Relaxed structures from a DFT study of 1,3-dimethylimidazol-2-ylidene adsorbed on β-Si3N4(0001) with 6.0 F and 6.0 NH per nm²

They can include metastable forms and reference structures, such as a clean host or a free molecule. Learned potentials proposed many of the starting structures, and made any amorphous part.

A slab (C5F9H35N62Si45), relaxed in r2SCAN+rVV10 with the first 60 atoms held:
156
Lattice="13.1581 0 0 -6.5791 11.3953 0 0 0 29" pbc="T T F"
H 10.907 0.976 5
H 6.859 1.361 5
H 1.971 1.461 5
H 4.328 4.775 5
H 0.28 5.159 5
H 8.55 5.26 5
H -2.251 8.573 5
H 6.859 8.957 5
H 1.971 9.058 5
H 4.546 1.866 5.36
H -0.657 2.727 5.36
H 9.268 3.005 5.359
H -2.033 5.664 5.36
H 5.922 6.525 5.36
H 2.689 6.803 5.359
H 4.546 9.463 5.36
H -0.657 10.323 5.36
H -3.89 10.602 5.359
N 8.772 0 6.197
Si 10.487 0.212 6.197
Si 7.731 1.379 6.197
Si 1.52 2.207 6.197
N -0.203 2.392 6.197
N 4.609 2.426 6.197
N 8.752 2.779 6.197
N 2.193 3.798 6.197
Si 3.908 4.011 6.197
Si 1.152 5.177 6.197
Si 8.099 6.006 6.197
N -1.97 6.225 6.197
N 6.376 6.191 6.197
N 2.173 6.577 6.197
N -4.386 7.597 6.197
Si -2.672 7.809 6.197
Si 7.731 8.975 6.197
Si 1.52 9.804 6.197
N -0.203 9.989 6.197
N 4.609 10.023 6.197
N -4.406 10.375 6.197
N 4.386 0 7.649
N 10.985 1.02 7.649
N 1.97 1.372 7.649
N 6.782 1.406 7.649
Si 5.059 1.591 7.649
Si -1.152 2.42 7.649
Si 9.251 3.586 7.649
N -2.193 3.799 7.649
N 4.406 4.818 7.649
N 0.203 5.205 7.649
N 8.549 5.171 7.649
Si -1.52 5.389 7.649
Si 5.427 6.218 7.649
Si 2.672 7.384 7.649
N 4.386 7.597 7.649
N -2.173 8.617 7.649
N 1.97 8.969 7.649
N 6.782 9.003 7.649
Si 5.059 9.188 7.649
Si -1.152 10.017 7.649
Si -3.908 11.183 7.649
N 8.771 0.001 9.106
Si 10.488 0.201 9.092
Si 7.736 1.386 9.093
Si 1.511 2.208 9.092
N -0.218 2.385 9.102
N 4.621 2.416 9.103
N 8.754 2.793 9.103
N 2.193 3.798 9.103
Si 3.91 4 9.092
Si 1.161 5.184 9.091
Si 8.089 6.012 9.091
N -1.961 6.213 9.101
N 6.361 6.186 9.103
N 2.177 6.594 9.105
N -4.386 7.599 9.103
Si -2.67 7.8 9.092
Si 7.741 8.988 9.094
Si 1.508 9.809 9.092
N -0.22 9.985 9.104
N 4.621 10.012 9.105
N -4.402 10.396 9.112
N 10.951 1.025 10.538
N 1.99 1.4 10.539
N 6.79 1.377 10.538
N 4.376 4.827 10.535
N 0.212 5.176 10.532
N 8.572 5.196 10.534
N -2.203 8.62 10.537
N 1.992 9 10.538
N 6.796 8.968 10.538
Si 5.07 1.588 10.571
Si -1.164 2.404 10.565
Si 9.242 3.603 10.566
Si -1.506 5.381 10.561
Si 5.42 6.206 10.57
Si 2.666 7.406 10.57
Si 5.084 9.186 10.571
Si -1.168 10.006 10.57
Si -3.923 11.193 10.6
N 4.382 0.001 10.675
N 10.963 3.793 10.663
N 4.387 7.598 10.676
N -0.146 2.363 11.942
N 4.6 2.498 11.947
N 8.689 2.745 11.944
N 6.441 6.147 11.944
N -1.978 6.278 11.934
N 2.101 6.56 11.947
N -0.144 9.964 11.944
N 4.613 10.097 11.947
Si 10.464 0.229 11.981
Si 7.726 1.355 11.979
Si 1.543 2.241 11.968
Si 3.885 4.033 11.978
Si 1.145 5.165 11.976
Si 8.128 6.018 11.979
Si -2.688 7.813 11.978
Si 7.739 8.953 11.984
Si 1.541 9.82 11.981
N -4.469 10.346 11.979
N 8.771 0.004 12.139
N 2.191 3.82 12.118
N -4.38 7.595 12.132
H 4.536 1.943 12.792
H -0.605 2.648 12.798
H 9.122 3.039 12.81
H -1.947 5.759 12.802
H 5.981 6.42 12.804
H 2.553 6.832 12.81
H 4.619 9.56 12.806
H -0.613 10.249 12.796
H -4.041 10.563 12.908
F 6.747 8.878 13.237
F 10.93 1.06 13.264
F 6.774 1.337 13.262
F 2.049 1.468 13.258
F 4.339 4.877 13.254
F 0.189 5.134 13.254
F 8.625 5.195 13.254
F -2.176 8.599 13.258
F 2.036 9.007 13.263
H -6.172 11.163 14.104
H -1.368 9.748 14.933
C -3.787 10.782 15.004
H 5.725 0.04 15.199
C -6.198 11.365 15.168
H -0.022 0.97 15.331
C -1.388 10.583 15.626
H 6.315 10.632 15.656
N -4.849 11.287 15.692
N -2.771 10.924 15.902
H -0.896 10.287 16.552
C 2.07 0.333 16.955
C 3.398 0.106 17.089
H 1.355 0.757 17.639
H 4.07 0.301 17.907

A slab (C5F9H35N62Si45), relaxed in r2SCAN+rVV10 with the first 60 atoms held:
156
Lattice="13.1581 0 0 -6.5791 11.3953 0 0 0 29" pbc="T T F"
H 10.907 0.976 5
H 6.859 1.361 5
H 1.971 1.461 5
H 4.328 4.775 5
H 0.28 5.159 5
H 8.55 5.26 5
H -2.251 8.573 5
H 6.859 8.957 5
H 1.971 9.058 5
H 4.546 1.866 5.36
H -0.657 2.727 5.36
H 9.268 3.005 5.359
H -2.033 5.664 5.36
H 5.922 6.525 5.36
H 2.689 6.803 5.359
H 4.546 9.463 5.36
H -0.657 10.323 5.36
H -3.89 10.602 5.359
N 8.772 0 6.197
Si 10.487 0.212 6.197
Si 7.731 1.379 6.197
Si 1.52 2.207 6.197
N -0.203 2.392 6.197
N 4.609 2.426 6.197
N 8.752 2.779 6.197
N 2.193 3.798 6.197
Si 3.908 4.011 6.197
Si 1.152 5.177 6.197
Si 8.099 6.006 6.197
N -1.97 6.225 6.197
N 6.376 6.191 6.197
N 2.173 6.577 6.197
N -4.386 7.597 6.197
Si -2.672 7.809 6.197
Si 7.731 8.975 6.197
Si 1.52 9.804 6.197
N -0.203 9.989 6.197
N 4.609 10.023 6.197
N -4.406 10.375 6.197
N 4.386 0 7.649
N 10.985 1.02 7.649
N 1.97 1.372 7.649
N 6.782 1.406 7.649
Si 5.059 1.591 7.649
Si -1.152 2.42 7.649
Si 9.251 3.586 7.649
N -2.193 3.799 7.649
N 4.406 4.818 7.649
N 0.203 5.205 7.649
N 8.549 5.171 7.649
Si -1.52 5.389 7.649
Si 5.427 6.218 7.649
Si 2.672 7.384 7.649
N 4.386 7.597 7.649
N -2.173 8.617 7.649
N 1.97 8.969 7.649
N 6.782 9.003 7.649
Si 5.059 9.188 7.649
Si -1.152 10.017 7.649
Si -3.908 11.183 7.649
N 8.772 0.002 9.103
Si 10.487 0.203 9.092
Si 7.74 1.39 9.094
Si 1.507 2.212 9.092
N -0.22 2.389 9.104
N 4.62 2.415 9.105
N 8.756 2.799 9.112
N 2.192 3.8 9.106
Si 3.908 3.999 9.092
Si 1.157 5.184 9.093
Si 8.091 6.007 9.092
N -1.958 6.215 9.103
N 6.361 6.184 9.103
N 2.175 6.591 9.103
N -4.386 7.597 9.103
Si -2.669 7.799 9.092
Si 7.74 8.982 9.091
Si 1.51 9.81 9.091
N -0.218 9.985 9.103
N 4.618 10.012 9.101
N -4.403 10.393 9.105
N 10.954 1.024 10.537
N 1.992 1.403 10.538
N 6.795 1.368 10.536
N 4.372 4.824 10.537
N 0.21 5.174 10.538
N 8.57 5.199 10.539
N -2.204 8.626 10.534
N 1.993 8.994 10.534
N 6.79 8.974 10.532
Si 5.083 1.589 10.57
Si -1.168 2.409 10.57
Si 9.234 3.596 10.601
Si -1.51 5.386 10.571
Si 5.415 6.203 10.566
Si 2.663 7.401 10.567
Si 5.073 9.18 10.562
Si -1.159 10.005 10.57
Si -3.913 11.204 10.569
N 4.387 0.002 10.677
N 10.961 3.799 10.677
N 4.384 7.592 10.665
N -0.144 2.366 11.945
N 4.614 2.501 11.947
N 6.434 6.16 11.943
N -1.978 6.298 11.947
N 2.108 6.543 11.944
N -0.138 9.944 11.944
N 4.602 10.079 11.935
N -4.479 10.359 11.947
Si 10.469 0.218 11.978
Si 7.736 1.354 11.983
Si 1.541 2.223 11.98
N 8.682 2.75 11.978
Si 3.884 4.028 11.98
Si 1.145 5.153 11.98
Si 8.124 6.04 11.968
Si -2.694 7.833 11.978
Si 7.723 8.964 11.975
Si 1.549 9.816 11.979
N 2.192 3.802 12.138
N -4.388 7.62 12.117
N 2.199 11.393 12.132
H 4.617 1.964 12.805
H -0.611 2.653 12.796
H -2.037 5.745 12.793
H 5.976 6.452 12.797
H 2.542 6.836 12.81
H 4.63 9.559 12.802
H -0.598 10.22 12.803
H -4.026 10.631 12.81
H 9.089 2.971 12.915
F 6.742 1.274 13.233
F 10.978 1.008 13.258
F 2.038 1.41 13.262
F 4.347 4.861 13.263
F 0.192 5.13 13.262
F 8.632 5.268 13.257
F -2.24 8.676 13.254
F 6.768 8.931 13.254
F 2.047 8.993 13.254
H 6.909 3.612 14.017
H 11.669 2.185 14.955
C 9.252 3.165 15.011
C 6.84 3.768 15.088
H 6.428 4.76 15.276
H -0.971 3.838 15.371
H 6.177 3.015 15.518
C -1.532 2.964 15.709
N 8.168 3.672 15.662
N 10.236 3.3 15.944
H -1.085 2.592 16.63
C 8.464 4.105 16.939
C 9.786 3.872 17.119
H 7.726 4.528 17.599
H 10.428 4.06 17.962

A slab (C5F9H35N62Si45), relaxed in r2SCAN+rVV10 with the first 60 atoms held:
156
Lattice="13.1581 0 0 -6.5791 11.3953 0 0 0 29" pbc="T T F"
H 10.907 0.976 5
H 6.859 1.361 5
H 1.971 1.461 5
H 4.328 4.775 5
H 0.28 5.159 5
H 8.55 5.26 5
H -2.251 8.573 5
H 6.859 8.957 5
H 1.971 9.058 5
H 4.546 1.866 5.36
H -0.657 2.727 5.36
H 9.268 3.005 5.359
H -2.033 5.664 5.36
H 5.922 6.525 5.36
H 2.689 6.803 5.359
H 4.546 9.463 5.36
H -0.657 10.323 5.36
H -3.89 10.602 5.359
N 8.772 0 6.197
Si 10.487 0.212 6.197
Si 7.731 1.379 6.197
Si 1.52 2.207 6.197
N -0.203 2.392 6.197
N 4.609 2.426 6.197
N 8.752 2.779 6.197
N 2.193 3.798 6.197
Si 3.908 4.011 6.197
Si 1.152 5.177 6.197
Si 8.099 6.006 6.197
N -1.97 6.225 6.197
N 6.376 6.191 6.197
N 2.173 6.577 6.197
N -4.386 7.597 6.197
Si -2.672 7.809 6.197
Si 7.731 8.975 6.197
Si 1.52 9.804 6.197
N -0.203 9.989 6.197
N 4.609 10.023 6.197
N -4.406 10.375 6.197
N 4.386 0 7.649
N 10.985 1.02 7.649
N 1.97 1.372 7.649
N 6.782 1.406 7.649
Si 5.059 1.591 7.649
Si -1.152 2.42 7.649
Si 9.251 3.586 7.649
N -2.193 3.799 7.649
N 4.406 4.818 7.649
N 0.203 5.205 7.649
N 8.549 5.171 7.649
Si -1.52 5.389 7.649
Si 5.427 6.218 7.649
Si 2.672 7.384 7.649
N 4.386 7.597 7.649
N -2.173 8.617 7.649
N 1.97 8.969 7.649
N 6.782 9.003 7.649
Si 5.059 9.188 7.649
Si -1.152 10.017 7.649
Si -3.908 11.183 7.649
N 8.772 0.001 9.103
Si 10.49 0.205 9.092
Si 7.739 1.386 9.092
Si 1.504 2.21 9.094
N -0.223 2.385 9.112
N 4.62 2.416 9.103
N 8.755 2.794 9.103
N 2.191 3.798 9.103
Si 3.907 4 9.091
Si 1.159 5.183 9.092
Si 8.089 6.007 9.093
N -1.959 6.213 9.104
N 6.362 6.185 9.103
N 2.179 6.59 9.1
N 8.771 7.596 9.106
Si -2.67 7.796 9.092
Si 7.74 8.983 9.092
Si 1.509 9.809 9.091
N -0.22 9.984 9.106
N 4.622 10.014 9.102
N -4.403 10.392 9.105
N 10.951 1.024 10.539
N 1.992 1.402 10.538
N 6.79 1.377 10.535
N 4.372 4.826 10.534
N 0.215 5.178 10.537
N 8.571 5.192 10.538
N -2.211 8.621 10.538
N 1.991 8.991 10.532
N 6.795 8.972 10.538
Si 5.073 1.591 10.57
Si -1.154 2.402 10.6
Si 9.248 3.597 10.571
Si -1.503 5.382 10.569
Si 5.416 6.203 10.566
Si 2.671 7.401 10.561
Si 5.079 9.185 10.565
Si -1.168 10.001 10.57
Si -3.918 11.205 10.571
N 4.384 0.001 10.676
N 10.966 3.795 10.675
N 4.391 7.598 10.663
N 4.613 2.504 11.944
N 8.695 2.734 11.947
N 6.435 6.153 11.944
N -1.979 6.289 11.944
N 2.131 6.544 11.934
N -0.153 9.935 11.947
N 4.605 10.088 11.942
N -4.471 10.342 11.947
Si 10.445 0.216 11.968
Si 7.722 1.348 11.978
Si 1.534 2.226 11.985
N -0.148 2.353 11.98
Si 3.882 4.03 11.98
Si 1.156 5.161 11.978
Si 8.121 6.013 11.979
Si -2.696 7.82 11.981
Si 7.727 8.948 11.981
Si 1.533 9.804 11.975
N 2.191 3.805 12.133
N 8.768 7.594 12.139
N 2.175 11.382 12.118
H 4.608 1.97 12.804
H 9.21 2.955 12.791
H -1.991 5.74 12.795
H 5.964 6.381 12.81
H 2.565 6.83 12.801
H 4.587 9.547 12.797
H -0.615 10.19 12.81
H -4.011 10.616 12.806
H -0.551 2.62 12.905
F 2.093 1.403 13.238
F 10.862 1.041 13.257
F 6.765 1.32 13.254
F 4.346 4.872 13.254
F 0.22 5.213 13.259
F 8.612 5.198 13.261
F -2.24 8.655 13.263
F 6.774 8.936 13.264
F 2.038 8.992 13.254
H 0 0.485 14.125
H -1.187 5.349 14.927
C -0.885 2.74 15.006
C -0.19 0.359 15.184
H 10.247 4.967 15.172
H 5.719 10.906 15.328
C -1.913 4.921 15.611
H 0.753 0.163 15.698
N -0.809 1.567 15.695
N -1.532 3.55 15.892
H -1.909 5.495 16.536
C 11.772 1.642 16.947
C 11.305 2.906 17.071
H 11.746 0.81 17.63
H 10.784 3.391 17.879

A slab (C5F9H35N62Si45), relaxed in r2SCAN+rVV10 with the first 60 atoms held:
156
Lattice="13.1581 0 0 -6.5791 11.3953 0 0 0 29" pbc="T T F"
H 10.907 0.976 5
H 6.859 1.361 5
H 1.971 1.461 5
H 4.328 4.775 5
H 0.28 5.159 5
H 8.55 5.26 5
H -2.251 8.573 5
H 6.859 8.957 5
H 1.971 9.058 5
H 4.546 1.866 5.36
H -0.657 2.727 5.36
H 9.268 3.005 5.359
H -2.033 5.664 5.36
H 5.922 6.525 5.36
H 2.689 6.803 5.359
H 4.546 9.463 5.36
H -0.657 10.323 5.36
H -3.89 10.602 5.359
N 8.772 0 6.197
Si 10.487 0.212 6.197
Si 7.731 1.379 6.197
Si 1.52 2.207 6.197
N -0.203 2.392 6.197
N 4.609 2.426 6.197
N 8.752 2.779 6.197
N 2.193 3.798 6.197
Si 3.908 4.011 6.197
Si 1.152 5.177 6.197
Si 8.099 6.006 6.197
N -1.97 6.225 6.197
N 6.376 6.191 6.197
N 2.173 6.577 6.197
N -4.386 7.597 6.197
Si -2.672 7.809 6.197
Si 7.731 8.975 6.197
Si 1.52 9.804 6.197
N -0.203 9.989 6.197
N 4.609 10.023 6.197
N -4.406 10.375 6.197
N 4.386 0 7.649
N 10.985 1.02 7.649
N 1.97 1.372 7.649
N 6.782 1.406 7.649
Si 5.059 1.591 7.649
Si -1.152 2.42 7.649
Si 9.251 3.586 7.649
N -2.193 3.799 7.649
N 4.406 4.818 7.649
N 0.203 5.205 7.649
N 8.549 5.171 7.649
Si -1.52 5.389 7.649
Si 5.427 6.218 7.649
Si 2.672 7.384 7.649
N 4.386 7.597 7.649
N -2.173 8.617 7.649
N 1.97 8.969 7.649
N 6.782 9.003 7.649
Si 5.059 9.188 7.649
Si -1.152 10.017 7.649
Si -3.908 11.183 7.649
N 8.771 0 9.103
Si 10.488 0.201 9.091
Si 7.735 1.385 9.093
Si 1.511 2.212 9.092
N -0.217 2.39 9.101
N 4.625 2.413 9.111
N 8.754 2.794 9.103
N 2.194 3.798 9.103
Si 3.913 3.996 9.094
Si 1.161 5.182 9.091
Si 8.088 6.011 9.092
N -1.958 6.217 9.104
N 6.36 6.185 9.105
N 2.176 6.592 9.103
N -4.384 7.597 9.105
Si -2.668 7.801 9.093
Si 7.74 8.982 9.091
Si 1.509 9.807 9.092
N -0.219 9.984 9.104
N 4.622 10.012 9.105
N -4.402 10.391 9.104
N 10.956 1.028 10.532
N 1.99 1.398 10.537
N 6.797 1.375 10.541
N 4.367 4.825 10.536
N 0.214 5.172 10.535
N 8.571 5.198 10.538
N -2.205 8.628 10.538
N 1.991 8.991 10.535
N 6.795 8.963 10.536
Si 5.076 1.6 10.6
Si -1.165 2.412 10.562
Si 9.245 3.605 10.565
Si -1.501 5.39 10.568
Si 5.412 6.199 10.57
Si 2.663 7.397 10.57
Si 5.079 9.181 10.568
Si -1.161 10.011 10.572
Si -3.91 11.203 10.568
N 4.388 0.004 10.674
N -2.195 3.803 10.665
N 4.385 7.595 10.676
N -0.151 2.369 11.935
N 8.701 2.744 11.942
N 6.437 6.149 11.947
N -1.967 6.3 11.944
N 2.102 6.542 11.945
N -0.137 9.963 11.947
N 4.631 10.094 11.946
N -4.47 10.342 11.941
Si 10.48 0.225 11.975
Si 7.75 1.343 11.971
Si 1.534 2.218 11.979
N 4.619 2.497 11.979
Si 3.885 4.014 11.982
Si 1.148 5.144 11.979
Si 8.124 6.018 11.98
Si -2.691 7.83 11.981
Si 7.73 8.949 11.979
Si 1.549 9.814 11.978
N 2.189 3.793 12.134
N -4.384 7.597 12.137
N 2.213 11.387 12.118
H -0.616 2.609 12.801
H 9.177 3.001 12.798
H -1.929 5.779 12.811
H 5.969 6.413 12.805
H 2.57 6.804 12.803
H 4.635 9.564 12.808
H -0.586 10.297 12.793
H -4.047 10.655 12.806
H 4.605 2.017 12.912
F 4.309 4.913 13.236
F 10.932 1.066 13.255
F 6.837 1.301 13.266
F 1.965 1.382 13.261
F 0.186 5.124 13.254
F 8.609 5.2 13.265
F -2.236 8.665 13.263
F 6.782 8.928 13.264
F 2.054 8.998 13.254
H 6.224 3.537 14.064
H -3.112 10.755 14.747
C 4.6 1.751 14.956
C 6.259 3.598 15.145
H 2.088 0.24 15.444
H 7.279 3.398 15.479
H 5.966 4.6 15.459
C -3.476 11.283 15.626
N 5.354 2.609 15.699
N 3.999 0.991 15.913
H -3.474 10.592 16.467
C 5.218 2.399 17.058
C 4.353 1.367 17.195
H 5.742 2.983 17.795
H 3.976 0.874 18.074

A slab (C5F9H35N62Si45), relaxed in r2SCAN+rVV10 with the first 60 atoms held:
156
Lattice="13.1581 0 0 -6.5791 11.3953 0 0 0 29" pbc="T T F"
H 10.907 0.976 5
H 6.859 1.361 5
H 1.971 1.461 5
H 4.328 4.775 5
H 0.28 5.159 5
H 8.55 5.26 5
H -2.251 8.573 5
H 6.859 8.957 5
H 1.971 9.058 5
H 4.546 1.866 5.36
H -0.657 2.727 5.36
H 9.268 3.005 5.359
H -2.033 5.664 5.36
H 5.922 6.525 5.36
H 2.689 6.803 5.359
H 4.546 9.463 5.36
H -0.657 10.323 5.36
H -3.89 10.602 5.359
N 8.772 0 6.197
Si 10.487 0.212 6.197
Si 7.731 1.379 6.197
Si 1.52 2.207 6.197
N -0.203 2.392 6.197
N 4.609 2.426 6.197
N 8.752 2.779 6.197
N 2.193 3.798 6.197
Si 3.908 4.011 6.197
Si 1.152 5.177 6.197
Si 8.099 6.006 6.197
N -1.97 6.225 6.197
N 6.376 6.191 6.197
N 2.173 6.577 6.197
N -4.386 7.597 6.197
Si -2.672 7.809 6.197
Si 7.731 8.975 6.197
Si 1.52 9.804 6.197
N -0.203 9.989 6.197
N 4.609 10.023 6.197
N -4.406 10.375 6.197
N 4.386 0 7.649
N 10.985 1.02 7.649
N 1.97 1.372 7.649
N 6.782 1.406 7.649
Si 5.059 1.591 7.649
Si -1.152 2.42 7.649
Si 9.251 3.586 7.649
N -2.193 3.799 7.649
N 4.406 4.818 7.649
N 0.203 5.205 7.649
N 8.549 5.171 7.649
Si -1.52 5.389 7.649
Si 5.427 6.218 7.649
Si 2.672 7.384 7.649
N 4.386 7.597 7.649
N -2.173 8.617 7.649
N 1.97 8.969 7.649
N 6.782 9.003 7.649
Si 5.059 9.188 7.649
Si -1.152 10.017 7.649
Si -3.908 11.183 7.649
N 8.778 0.004 9.102
Si 10.495 0.198 9.091
Si 7.742 1.385 9.086
Si 1.519 2.224 9.083
N -0.214 2.388 9.1
N 4.624 2.417 9.096
N 8.758 2.794 9.103
N 2.199 3.806 9.108
Si 3.925 4.012 9.144
Si 1.164 5.182 9.086
Si 8.076 6.009 9.088
N -1.964 6.215 9.101
N 6.35 6.173 9.113
N 2.172 6.595 9.101
N 8.769 7.597 9.108
Si -2.672 7.802 9.091
Si 7.739 8.985 9.092
Si 1.516 9.812 9.088
N -0.212 9.992 9.1
N 4.623 10.008 9.108
N -4.4 10.393 9.106
N 10.962 1.024 10.537
N 2.007 1.411 10.523
N 6.8 1.375 10.532
N 0.201 5.16 10.519
N 8.589 5.197 10.526
N -2.198 8.638 10.529
N 2.012 9.005 10.527
N 6.796 8.975 10.538
Si 5.081 1.617 10.562
Si -1.153 2.405 10.565
Si 9.245 3.6 10.566
N 4.38 4.772 10.619
Si -1.508 5.386 10.561
Si 5.398 6.154 10.596
Si 2.661 7.398 10.566
Si 5.076 9.165 10.57
Si -1.154 10.02 10.564
Si -3.905 11.211 10.564
N 4.394 0.017 10.679
N 10.965 3.793 10.684
N 4.385 7.578 10.686
N -0.127 2.349 11.938
N 8.681 2.743 11.948
N 6.488 6.181 11.935
N -1.964 6.306 11.934
N 2.017 6.601 11.935
N -0.128 9.958 11.937
N 4.623 10.085 11.949
N -4.465 10.354 11.94
Si 10.483 0.219 11.975
Si 7.738 1.332 11.965
Si 1.566 2.244 11.954
N 4.645 2.509 11.958
Si 1.132 5.167 11.957
Si 8.167 6.042 11.957
Si -2.67 7.844 11.974
Si 7.737 8.959 11.973
Si 1.558 9.81 11.972
N -4.359 7.621 12.137
N 2.212 11.39 12.129
N 2.176 3.829 12.166
Si 3.901 4.039 12.266
H 4.638 1.895 12.762
H -0.586 2.643 12.79
H 9.215 2.957 12.781
H -1.946 5.782 12.799
H 6.038 6.529 12.77
H 2.55 6.803 12.77
H 4.605 9.545 12.805
H -0.59 10.211 12.801
H -4.006 10.626 12.799
F 4.242 5.467 13.02
F 2.082 1.389 13.208
F 0.155 5.132 13.235
F 8.696 5.222 13.232
F 10.932 1.067 13.256
F 6.789 1.277 13.255
F -2.203 8.674 13.257
F 6.793 8.929 13.263
F 2.052 9.013 13.264
H 6.458 3.821 13.368
C 4.038 3.47 14.405
H 1.388 3.655 14.434
C 6.495 3.901 14.448
H 6.66 4.941 14.729
H 7.315 3.289 14.816
N 5.247 3.436 15.025
H 1.326 2.171 15.41
C 1.71 3.188 15.355
N 3.164 3.188 15.408
H 1.336 3.771 16.196
C 5.135 3.125 16.361
C 3.817 2.963 16.603
H 5.993 3.051 17.006
H 3.284 2.712 17.503
